Relaxed structures: F-43m ScNiBi(110) on F-43m InP(110)

1 cell of ScNiBi(110) on 1 of InP(110), with [1-10] along [1-10]; the film is strained by −5.0% and −5.0% in the plane and +3.9% along its normal. The learned potential PET-MAD placed the film on the substrate, for up to three pairs of terminations. DFT then relaxed up to 6 Å on each side of the interface, with the rest of the substrate held and the rest of the film rigid, and the same atoms of each slab alone.

The interface (11 Bi, 11 In, 11 Ni, 11 P and 11 Sc atoms), relaxed in r2SCAN+rVV10:
55
Lattice="4.162 0 0 0 5.886 0 0 0 60.48" pbc="T T F"
P 2.079 4.235 7.187
In 4.16 5.468 7.848
In 2.084 2.93 9.407
P 0.002 1.466 9.507
P 2.082 4.383 11.541
In 0.002 5.865 11.601
P 0 1.472 13.647
In 2.081 2.943 13.647
In 0 0 15.728
P 2.081 4.415 15.728
P 0 1.472 17.809
In 2.081 2.943 17.809
In 0 0 19.89
P 2.081 4.415 19.89
P 0 1.472 21.971
In 2.081 2.943 21.971
In 0.002 5.838 23.994
P 2.083 4.376 24.1
P 0.005 1.496 26.017
In 2.086 2.961 26.268
In 0.006 5.843 27.948
P 2.088 4.241 28.491
Bi 0.009 1.54 30.427
Ni 2.09 3.102 30.395
Sc 0.009 4.492 30.469
Ni 0.009 0.083 32.689
Sc 2.09 1.546 32.676
Bi 2.09 4.449 32.715
Bi 0.009 1.498 34.956
Ni 2.09 3.022 34.958
Sc 0.009 4.481 34.967
Ni 0.009 0.078 37.22
Sc 2.091 1.541 37.221
Bi 2.09 4.439 37.222
Bi 0.009 1.497 39.498
Ni 2.09 3.021 39.496
Sc 0.01 4.484 39.497
Ni 0.009 0.078 41.771
Sc 2.091 1.541 41.772
Bi 2.09 4.439 41.773
Bi 0.009 1.497 44.048
Ni 2.09 3.021 44.046
Sc 0.01 4.484 44.047
Ni 0.009 0.078 46.322
Sc 2.091 1.541 46.323
Bi 2.09 4.439 46.323
Bi 0.008 1.496 48.594
Ni 2.09 3.015 48.566
Sc 0.01 4.482 48.569
Ni 0.009 0.083 50.848
Bi 2.089 4.455 50.8
Sc 2.09 1.536 50.894
Ni 2.087 2.911 52.913
Sc 0.007 4.384 53.004
Bi 0.007 1.413 53.331

The strained slab of F-43m ScNiBi(110) alone (11 Bi, 11 Ni and 11 Sc atoms), relaxed in r2SCAN+rVV10:
33
Lattice="4.162 0 0 0 5.886 0 0 0 38.4" pbc="T T F"
Bi 0.015 1.332 7.572
Sc 0.015 4.317 7.986
Ni 2.095 2.873 8.055
Ni 0.015 0.049 10.11
Sc 2.096 1.536 10.076
Bi 2.096 4.45 10.163
Bi 0.015 1.485 12.371
Ni 2.096 3.012 12.402
Sc 0.015 4.469 12.399
Ni 0.014 0.076 14.649
Sc 2.096 1.539 14.65
Bi 2.096 4.437 14.651
Bi 0.015 1.494 16.926
Ni 2.095 3.019 16.925
Sc 0.015 4.482 16.925
Ni 0.014 0.076 19.2
Sc 2.096 1.539 19.201
Bi 2.096 4.437 19.202
Bi 0.015 1.494 21.477
Ni 2.095 3.019 21.475
Sc 0.015 4.482 21.476
Ni 0.014 0.076 23.75
Sc 2.096 1.539 23.751
Bi 2.096 4.437 23.752
Bi 0.014 1.494 26.023
Ni 2.095 3.013 25.995
Sc 0.015 4.48 25.998
Bi 2.094 4.452 28.229
Ni 0.014 0.08 28.277
Sc 2.096 1.534 28.323
Ni 2.093 2.909 30.342
Sc 0.013 4.381 30.433
Bi 0.013 1.411 30.76
